Relaxed structures: Fm-3m NaH(100) on I-42d CuGaSe2(101)

9 cells of NaH(100) on 3 of CuGaSe2(101), with [011] along [1-3-1]; the film is strained by +4.0% and −2.0% in the plane and −0.2% along its normal. The learned potential PET-MAD placed the film on the substrate, for up to three pairs of terminations. DFT then relaxed up to 6 Å on each side of the interface, with the rest of the substrate held and the rest of the film rigid, and the same atoms of each slab alone.

The interface (30 Cu, 30 Ga, 72 H, 72 Na and 60 Se atoms), relaxed in r2SCAN+rVV10:
264
Lattice="8.3915 6.1885 0 -8.3915 6.1885 0 0 0 56" pbc="T T F"
Se -6.977 5.305 6.616
Se -1.382 5.305 6.616
Se 4.212 5.305 6.616
Se 1.314 2.914 7.627
Se -1.483 9.103 7.627
Se 4.111 9.103 7.627
Ga -5.987 7.027 7.804
Ga -0.393 7.027 7.804
Ga 5.201 7.027 7.804
Ga -2.809 4.657 8.4
Ga 2.785 4.657 8.4
Ga -0.012 10.845 8.4
Se -4.11 6.612 9.18
Se 1.484 6.612 9.18
Se 7.079 6.612 9.18
Cu 0.112 2.336 9.62
Cu -2.685 8.524 9.62
Cu 2.91 8.524 9.62
Se -1.396 4.105 10.317
Se 4.198 4.105 10.317
Se 1.401 10.294 10.317
Cu -5.627 5.978 10.933
Cu -0.032 5.978 10.933
Cu 5.562 5.978 10.933
Se 1.394 1.666 11.551
Se -1.404 7.855 11.551
Se 4.191 7.855 11.551
Ga -2.797 3.527 12.192
Ga 2.797 3.527 12.192
Ga 0 9.715 12.192
Se -4.217 5.39 12.816
Se 1.377 5.39 12.816
Se 6.971 5.39 12.816
Ga 0 1.065 13.44
Ga -2.797 7.253 13.44
Ga 2.797 7.253 13.44
Se -1.399 2.938 14.083
Se -4.196 9.126 14.083
Se 1.399 9.126 14.083
Cu -5.594 4.791 14.687
Cu 0 4.791 14.687
Cu 5.594 4.791 14.687
Se -6.971 6.654 15.311
Se -1.377 6.654 15.311
Se 4.217 6.654 15.311
Cu -2.797 2.329 15.935
Cu 2.797 2.329 15.935
Cu 0 8.518 15.935
Se -4.196 4.183 16.539
Se 1.399 4.183 16.539
Se -1.399 10.371 16.539
Ga -2.797 6.055 17.183
Ga 2.797 6.055 17.183
Ga 0 12.244 17.183
Se -1.42 1.73 17.806
Se -4.217 7.919 17.806
Se 1.377 7.919 17.806
Ga 0 3.593 18.43
Ga -2.797 9.782 18.43
Ga 2.797 9.782 18.43
Se -6.993 5.466 19.073
Se -1.399 5.466 19.073
Se 4.196 5.466 19.073
Cu -5.594 7.32 19.678
Cu 0 7.32 19.678
Cu 5.594 7.32 19.678
Se 1.42 2.994 20.301
Se -1.377 9.183 20.301
Se 4.217 9.183 20.301
Cu -2.797 4.858 20.925
Cu 2.797 4.858 20.925
Cu 0 11.046 20.925
Se -4.196 6.711 21.53
Se 1.399 6.711 21.53
Se 6.993 6.711 21.53
Ga 0 2.396 22.173
Ga -2.797 8.584 22.173
Ga 2.797 8.584 22.173
Se -1.42 4.259 22.797
Se 4.174 4.259 22.797
Se 1.377 10.447 22.797
Ga -5.594 6.122 23.42
Ga 0 6.122 23.42
Ga 5.594 6.122 23.42
Se 1.399 1.806 24.063
Se -1.399 7.995 24.063
Se 4.196 7.995 24.063
Cu -2.797 3.66 24.668
Cu 2.797 3.66 24.668
Cu 0 9.848 24.668
Se -4.174 5.523 25.292
Se 1.42 5.523 25.292
Se 7.014 5.523 25.292
Cu -0.01 1.2 25.916
Cu -2.784 7.366 25.913
Cu 2.812 7.373 25.928
Se -1.419 3.053 26.507
Se 1.407 9.239 26.476
Se -4.156 9.255 26.45
Ga -5.587 4.895 27.158
Ga -0.005 4.889 27.15
Ga 5.605 4.917 27.16
Se -6.939 6.81 27.722
Se -1.392 6.778 27.763
Se 4.258 6.825 27.761
Ga 2.913 2.483 28.365
Ga 0.063 8.627 28.384
Ga -2.711 2.497 28.482
Se 1.42 4.307 29.035
Se -4.261 4.314 29.129
Se -1.399 10.479 29.072
Cu -3.162 6.403 29.213
Cu 2.487 6.402 29.17
Cu 8.132 6.354 29.195
Se 1.244 8 30.309
Se -1.474 1.779 30.356
Se -4.4 8.025 30.356
Cu 2.389 10.037 30.742
Cu 0.443 3.094 30.818
Cu -2.768 9.669 30.84
H -6.21 4.593 32.116
H 1.005 3.172 32.299
Na -6.716 6.912 32.44
H -2.562 10.046 32.362
Na 0.588 5.781 32.496
Na 5.395 6.388 32.501
Na -0.205 10.283 32.569
Na 3.346 3.544 32.71
Na -3.921 4.904 32.684
H -1.655 5.249 32.84
H 3.008 5.856 32.798
H 7.814 6.391 32.91
Na -2.152 7.529 32.852
Na 2.563 8.15 32.946
Na -1.397 2.916 32.967
H 4.746 8.729 32.991
H -4.46 7.161 33.103
H 0.111 8.036 33.134
H 3.438 3.51 35.124
Na 7.688 6.539 35.145
H -1.182 2.814 35.217
H -4.026 4.846 35.236
Na -1.667 5.259 35.207
H 0.676 5.498 35.194
Na 2.998 5.872 35.162
H 5.334 6.204 35.168
H -6.803 6.95 35.23
Na -4.489 7.266 35.243
Na -2.585 10.044 35.228
H -0.247 10.374 35.215
Na 1.115 3.14 35.268
H -2.165 7.669 35.266
Na 0.177 7.98 35.274
H 2.514 8.333 35.256
Na 4.832 8.651 35.252
Na 2.056 10.748 35.283
Na -1.206 2.808 37.605
H 1.125 3.152 37.605
Na 3.456 3.495 37.605
Na -4.003 4.871 37.605
H -1.672 5.215 37.605
Na 0.659 5.558 37.605
H 2.99 5.902 37.605
Na 5.321 6.246 37.605
H 7.652 6.59 37.605
Na -6.8 6.933 37.605
H -4.469 7.277 37.605
Na -2.138 7.621 37.605
H 0.193 7.965 37.605
Na 2.524 8.309 37.605
H 4.855 8.652 37.605
H -2.604 10.028 37.605
Na -0.274 10.372 37.605
H 2.058 10.715 37.605
H -1.206 2.808 39.981
Na 1.125 3.152 39.981
H 3.456 3.495 39.981
H -4.003 4.871 39.981
Na -1.672 5.215 39.981
H 0.659 5.558 39.981
Na 2.99 5.902 39.981
H 5.321 6.246 39.981
Na 7.652 6.59 39.981
H -6.8 6.933 39.981
Na -4.469 7.277 39.981
H -2.138 7.621 39.981
Na 0.193 7.965 39.981
H 2.524 8.309 39.981
Na 4.855 8.652 39.981
Na -2.604 10.028 39.981
H -0.274 10.372 39.981
Na 2.058 10.715 39.981
Na -1.206 2.808 42.356
H 1.125 3.152 42.356
Na 3.456 3.495 42.356
Na -4.003 4.871 42.356
H -1.672 5.215 42.356
Na 0.659 5.558 42.356
H 2.99 5.902 42.356
Na 5.321 6.246 42.356
H 7.652 6.59 42.356
Na -6.8 6.933 42.356
H -4.469 7.277 42.356
Na -2.138 7.621 42.356
H 0.193 7.965 42.356
Na 2.524 8.309 42.356
H 4.855 8.652 42.356
H -2.604 10.028 42.356
Na -0.274 10.372 42.356
H 2.058 10.715 42.356
H -1.206 2.808 44.731
Na 1.125 3.152 44.731
H 3.456 3.495 44.731
H -4.003 4.871 44.731
Na -1.672 5.215 44.731
H 0.659 5.558 44.731
Na 2.99 5.902 44.731
H 5.321 6.246 44.731
Na 7.652 6.59 44.731
H -6.8 6.933 44.731
Na -4.469 7.277 44.731
H -2.138 7.621 44.731
Na 0.193 7.965 44.731
H 2.524 8.309 44.731
Na 4.855 8.652 44.731
Na -2.604 10.028 44.731
H -0.274 10.372 44.731
Na 2.058 10.715 44.731
Na -1.197 2.814 47.098
H 1.129 3.157 47.093
Na 3.465 3.502 47.098
Na -3.994 4.877 47.098
H -1.668 5.22 47.093
Na 0.668 5.565 47.098
H 2.994 5.907 47.093
Na 5.33 6.252 47.098
H 7.655 6.595 47.093
Na -6.791 6.94 47.098
H -4.466 7.282 47.093
Na -2.129 7.628 47.098
H 0.197 7.97 47.093
Na 2.532 8.315 47.098
H 4.858 8.658 47.093
H -2.601 10.033 47.093
Na -0.265 10.378 47.098
H 2.061 10.72 47.093
H -1.209 2.807 49.48
Na 1.126 3.151 49.46
H 3.454 3.494 49.48
H -4.006 4.87 49.48
Na -1.671 5.214 49.46
H 0.656 5.557 49.48
Na 2.991 5.901 49.46
H 5.318 6.245 49.48
Na 7.653 6.589 49.46
H -6.803 6.933 49.48
Na -4.468 7.277 49.46
H -2.141 7.62 49.48
Na 0.194 7.964 49.46
H 2.521 8.308 49.48
Na 4.856 8.652 49.46
Na -2.604 10.027 49.46
H -0.276 10.371 49.48
Na 2.058 10.714 49.46

The strained slab of Fm-3m NaH(100) alone (72 H and 72 Na atoms), relaxed in r2SCAN+rVV10:
144
Lattice="8.3915 6.1885 0 -8.3915 6.1885 0 0 0 30.24" pbc="T T F"
Na -1.199 2.826 6.829
H 1.13 3.167 6.817
Na 3.467 3.505 6.834
Na -3.996 4.886 6.831
H -1.666 5.229 6.812
Na 0.672 5.572 6.832
H 2.997 5.914 6.817
Na 5.33 6.255 6.833
H 7.656 6.61 6.817
Na -6.795 6.955 6.837
H -4.461 7.295 6.817
Na -2.126 7.635 6.83
H 0.201 7.978 6.815
Na 2.546 8.322 6.832
H 4.85 8.67 6.812
H -2.595 10.045 6.815
Na -0.26 10.385 6.829
H 2.064 10.733 6.817
H -1.203 2.828 9.2
Na 1.128 3.17 9.2
H 3.461 3.514 9.2
H -3.999 4.891 9.201
Na -1.662 5.229 9.195
H 0.662 5.575 9.2
Na 2.998 5.913 9.197
H 5.324 6.266 9.198
Na 7.659 6.604 9.198
H -6.796 6.953 9.2
Na -4.462 7.288 9.198
H -2.132 7.639 9.2
Na 0.202 7.978 9.194
H 2.53 8.327 9.201
Na 4.861 8.668 9.202
Na -2.597 10.04 9.199
H -0.269 10.392 9.2
Na 2.064 10.729 9.198
Na -1.2 2.824 11.554
H 1.131 3.167 11.554
Na 3.462 3.511 11.554
Na -3.997 4.886 11.554
H -1.666 5.23 11.554
Na 0.665 5.574 11.554
H 2.996 5.918 11.554
Na 5.327 6.262 11.554
H 7.658 6.606 11.554
Na -6.794 6.949 11.554
H -4.463 7.293 11.554
Na -2.132 7.637 11.554
H 0.199 7.981 11.554
Na 2.53 8.325 11.554
H 4.861 8.668 11.554
H -2.598 10.044 11.554
Na -0.267 10.387 11.554
H 2.063 10.731 11.554
H -1.2 2.824 13.93
Na 1.131 3.167 13.93
H 3.462 3.511 13.93
H -3.997 4.886 13.93
Na -1.666 5.23 13.93
H 0.665 5.574 13.93
Na 2.996 5.918 13.93
H 5.327 6.262 13.93
Na 7.658 6.606 13.93
H -6.794 6.949 13.93
Na -4.463 7.293 13.93
H -2.132 7.637 13.93
Na 0.199 7.981 13.93
H 2.53 8.325 13.93
Na 4.861 8.668 13.93
Na -2.598 10.044 13.93
H -0.267 10.387 13.93
Na 2.063 10.731 13.93
Na -1.2 2.824 16.305
H 1.131 3.167 16.305
Na 3.462 3.511 16.305
Na -3.997 4.886 16.305
H -1.666 5.23 16.305
Na 0.665 5.574 16.305
H 2.996 5.918 16.305
Na 5.327 6.262 16.305
H 7.658 6.606 16.305
Na -6.794 6.949 16.305
H -4.463 7.293 16.305
Na -2.132 7.637 16.305
H 0.199 7.981 16.305
Na 2.53 8.325 16.305
H 4.861 8.668 16.305
H -2.598 10.044 16.305
Na -0.267 10.387 16.305
H 2.063 10.731 16.305
H -1.2 2.824 18.68
Na 1.131 3.167 18.68
H 3.462 3.511 18.68
H -3.997 4.886 18.68
Na -1.666 5.23 18.68
H 0.665 5.574 18.68
Na 2.996 5.918 18.68
H 5.327 6.262 18.68
Na 7.658 6.606 18.68
H -6.794 6.949 18.68
Na -4.463 7.293 18.68
H -2.132 7.637 18.68
Na 0.199 7.981 18.68
H 2.53 8.325 18.68
Na 4.861 8.668 18.68
Na -2.598 10.044 18.68
H -0.267 10.387 18.68
Na 2.063 10.731 18.68
Na -1.191 2.83 21.047
H 1.135 3.173 21.043
Na 3.471 3.518 21.047
Na -3.988 4.893 21.047
H -1.662 5.236 21.043
Na 0.674 5.581 21.047
H 3 5.923 21.043
Na 5.336 6.268 21.047
H 7.662 6.611 21.043
Na -6.785 6.956 21.047
H -4.46 7.298 21.043
Na -2.123 7.644 21.047
H 0.203 7.986 21.043
Na 2.539 8.331 21.047
H 4.864 8.674 21.043
H -2.595 10.049 21.043
Na -0.259 10.394 21.047
H 2.067 10.736 21.043
H -1.202 2.823 23.428
Na 1.132 3.167 23.409
H 3.459 3.51 23.428
H -4 4.886 23.428
Na -1.665 5.229 23.409
H 0.662 5.573 23.428
Na 2.997 5.917 23.409
H 5.324 6.261 23.428
Na 7.659 6.605 23.409
H -6.797 6.948 23.428
Na -4.462 7.292 23.409
H -2.135 7.636 23.428
Na 0.2 7.98 23.409
H 2.527 8.324 23.428
Na 4.862 8.668 23.409
Na -2.598 10.043 23.409
H -0.27 10.386 23.428
Na 2.064 10.73 23.409

The interface (30 Cu, 30 Ga, 72 H, 72 Na and 60 Se atoms), relaxed in r2SCAN+rVV10:
264
Lattice="8.3915 6.1885 0 -8.3915 6.1885 0 0 0 56" pbc="T T F"
Se -1.78 1.667 6.533
Se -4.577 7.855 6.533
Se 1.018 7.855 6.533
Cu -0.081 0.382 7.224
Cu -2.878 6.571 7.224
Cu 2.717 6.571 7.224
Cu -0.322 2.949 7.819
Cu -3.119 9.137 7.819
Cu 2.475 9.137 7.819
Se -6.889 5.226 8.116
Se -1.294 5.226 8.116
Se 4.3 5.226 8.116
Ga -5.51 7.199 8.625
Ga 0.085 7.199 8.625
Ga 5.679 7.199 8.625
Se 1.42 2.841 9.37
Se -1.377 9.029 9.37
Se 4.217 9.029 9.37
Ga -2.793 4.752 9.966
Ga 2.802 4.752 9.966
Ga 0.004 10.941 9.966
Se -4.199 6.607 10.605
Se 1.395 6.607 10.605
Se 6.989 6.607 10.605
Cu -0.005 2.265 11.208
Cu -2.803 8.454 11.208
Cu 2.792 8.454 11.208
Se -1.377 4.126 11.832
Se 4.217 4.126 11.832
Se 1.42 10.314 11.832
Cu -5.594 5.989 12.456
Cu 0 5.989 12.456
Cu 5.594 5.989 12.456
Se 1.399 1.654 13.06
Se -1.399 7.842 13.06
Se 4.196 7.842 13.06
Ga -2.797 3.527 13.703
Ga 2.797 3.527 13.703
Ga 0 9.715 13.703
Se -4.217 5.39 14.327
Se 1.377 5.39 14.327
Se 6.971 5.39 14.327
Ga 0 1.065 14.951
Ga -2.797 7.253 14.951
Ga 2.797 7.253 14.951
Se -1.399 2.938 15.594
Se -4.196 9.126 15.594
Se 1.399 9.126 15.594
Cu -5.594 4.791 16.198
Cu 0 4.791 16.198
Cu 5.594 4.791 16.198
Se -6.971 6.654 16.822
Se -1.377 6.654 16.822
Se 4.217 6.654 16.822
Cu -2.797 2.329 17.446
Cu 2.797 2.329 17.446
Cu 0 8.518 17.446
Se -4.196 4.183 18.05
Se 1.399 4.183 18.05
Se -1.399 10.371 18.05
Ga -2.797 6.055 18.694
Ga 2.797 6.055 18.694
Ga 0 12.244 18.694
Se -1.42 1.73 19.317
Se -4.217 7.919 19.317
Se 1.377 7.919 19.317
Ga 0 3.593 19.941
Ga -2.797 9.782 19.941
Ga 2.797 9.782 19.941
Se -6.993 5.466 20.584
Se -1.399 5.466 20.584
Se 4.196 5.466 20.584
Cu -5.594 7.32 21.189
Cu 0 7.32 21.189
Cu 5.594 7.32 21.189
Se 1.42 2.994 21.812
Se -1.377 9.183 21.812
Se 4.217 9.183 21.812
Cu -2.797 4.858 22.436
Cu 2.797 4.858 22.436
Cu 0 11.046 22.436
Se -4.196 6.711 23.041
Se 1.399 6.711 23.041
Se 6.993 6.711 23.041
Ga 0 2.396 23.684
Ga -2.797 8.584 23.684
Ga 2.797 8.584 23.684
Se -1.42 4.259 24.308
Se 4.174 4.259 24.308
Se 1.377 10.447 24.308
Ga -5.594 6.122 24.931
Ga 0 6.122 24.931
Ga 5.594 6.122 24.931
Se 1.396 1.795 25.571
Se -1.419 7.967 25.575
Se 4.198 7.99 25.584
Cu 2.703 3.716 26.108
Cu -0.074 9.85 26.106
Cu -2.785 3.648 26.251
Se -4.189 5.534 26.795
Se 7.005 5.52 26.825
Se 1.43 5.58 26.844
Cu 0.132 1.058 27.47
Cu -2.75 7.342 27.488
Cu 2.878 7.438 27.547
Se -4.192 9.243 27.835
Se -1.195 3.015 27.935
Se 1.369 9.282 27.914
Ga -5.685 4.983 28.635
Ga 5.582 4.848 28.673
Ga 0.05 4.978 28.765
Ga -3.211 2.612 29.053
Se 4.176 6.714 29.445
Se -1.422 6.753 29.392
Se -7.018 6.798 29.456
Ga 2.909 2.459 29.751
Ga 0.035 8.628 29.811
Se -4.12 4.334 30.33
Se 1.457 4.245 30.627
Se -1.583 10.267 30.604
H -4.457 8.368 30.898
H 1.067 8.358 30.96
Na -2.672 6.754 32.244
Na 2.258 6.723 32.277
Na 1.226 1.321 32.589
Na 4.144 3.727 32.579
Na -0.757 4.355 32.748
H -1.063 2.004 32.847
Na 6.901 5.99 32.756
H 4.514 5.987 32.87
H -0.264 6.796 32.876
Na 4.939 8.563 32.856
Na 0.478 9.215 32.94
Na -5.305 4.939 32.983
H -4.853 7.365 32.98
H 0.768 11.507 33.038
H -2.935 4.659 33.106
H 2.689 8.793 33.103
H 4.056 3.657 35.075
H 1.251 1.663 35.217
Na -1.069 1.982 35.22
H -0.545 4.337 35.208
H 6.813 5.656 35.201
Na 4.478 6.073 35.166
Na -0.175 6.739 35.154
Na -4.796 7.423 35.198
Na -2.935 4.74 35.294
H -5.299 5.019 35.341
H 2.16 6.331 35.281
H -2.481 7.164 35.336
H 5.009 8.438 35.289
Na 2.658 8.758 35.313
H 0.25 9.16 35.261
Na 0.775 11.577 35.286
Na 1.728 4.019 35.367
Na -2.032 9.464 35.398
Na 1.246 1.592 37.652
H -1.085 1.936 37.652
Na 4.044 3.655 37.652
H 1.713 3.999 37.652
Na -0.618 4.342 37.652
H -2.949 4.686 37.652
Na -5.28 5.03 37.652
Na 6.841 5.718 37.652
H 4.51 6.061 37.652
Na 2.179 6.405 37.652
H -0.152 6.749 37.652
Na -2.483 7.093 37.652
H -4.814 7.437 37.652
Na 4.976 8.468 37.652
H 2.645 8.812 37.652
Na 0.314 9.156 37.652
H -2.017 9.499 37.652
H 0.78 11.562 37.652
H 1.246 1.592 40.027
Na -1.085 1.936 40.027
H 4.044 3.655 40.027
Na 1.713 3.999 40.027
H -0.618 4.342 40.027
Na -2.949 4.686 40.027
H -5.28 5.03 40.027
H 6.841 5.718 40.027
Na 4.51 6.061 40.027
H 2.179 6.405 40.027
Na -0.152 6.749 40.027
H -2.483 7.093 40.027
Na -4.814 7.437 40.027
H 4.976 8.468 40.027
Na 2.645 8.812 40.027
H 0.314 9.156 40.027
Na -2.017 9.499 40.027
Na 0.78 11.562 40.027
Na 1.246 1.592 42.403
H -1.085 1.936 42.403
Na 4.044 3.655 42.403
H 1.713 3.999 42.403
Na -0.618 4.342 42.403
H -2.949 4.686 42.403
Na -5.28 5.03 42.403
Na 6.841 5.718 42.403
H 4.51 6.061 42.403
Na 2.179 6.405 42.403
H -0.152 6.749 42.403
Na -2.483 7.093 42.403
H -4.814 7.437 42.403
Na 4.976 8.468 42.403
H 2.645 8.812 42.403
Na 0.314 9.156 42.403
H -2.017 9.499 42.403
H 0.78 11.562 42.403
H 1.246 1.592 44.778
Na -1.085 1.936 44.778
H 4.044 3.655 44.778
Na 1.713 3.999 44.778
H -0.618 4.342 44.778
Na -2.949 4.686 44.778
H -5.28 5.03 44.778
H 6.841 5.718 44.778
Na 4.51 6.061 44.778
H 2.179 6.405 44.778
Na -0.152 6.749 44.778
H -2.483 7.093 44.778
Na -4.814 7.437 44.778
H 4.976 8.468 44.778
Na 2.645 8.812 44.778
H 0.314 9.156 44.778
Na -2.017 9.499 44.778
Na 0.78 11.562 44.778
Na 1.238 1.598 47.145
H -1.088 1.941 47.14
Na 4.035 3.661 47.145
H 1.709 4.004 47.14
Na -0.627 4.349 47.145
H -2.953 4.691 47.14
Na -5.289 5.037 47.145
Na 6.832 5.724 47.145
H 4.506 6.066 47.14
Na 2.17 6.412 47.145
H -0.156 6.754 47.14
Na -2.492 7.099 47.145
H -4.818 7.442 47.14
Na 4.967 8.475 47.145
H 2.641 8.817 47.14
Na 0.305 9.162 47.145
H -2.021 9.505 47.14
H 0.777 11.567 47.14
H 1.249 1.591 49.526
Na -1.085 1.935 49.507
H 4.046 3.654 49.526
Na 1.712 3.998 49.507
H -0.616 4.341 49.526
Na -2.95 4.685 49.507
H -5.278 5.029 49.526
H 6.843 5.717 49.526
Na 4.509 6.061 49.507
H 2.181 6.404 49.526
Na -0.153 6.748 49.507
H -2.481 7.092 49.526
Na -4.815 7.436 49.507
H 4.979 8.467 49.526
Na 2.644 8.811 49.507
H 0.317 9.155 49.526
Na -2.018 9.499 49.507
Na 0.779 11.561 49.507
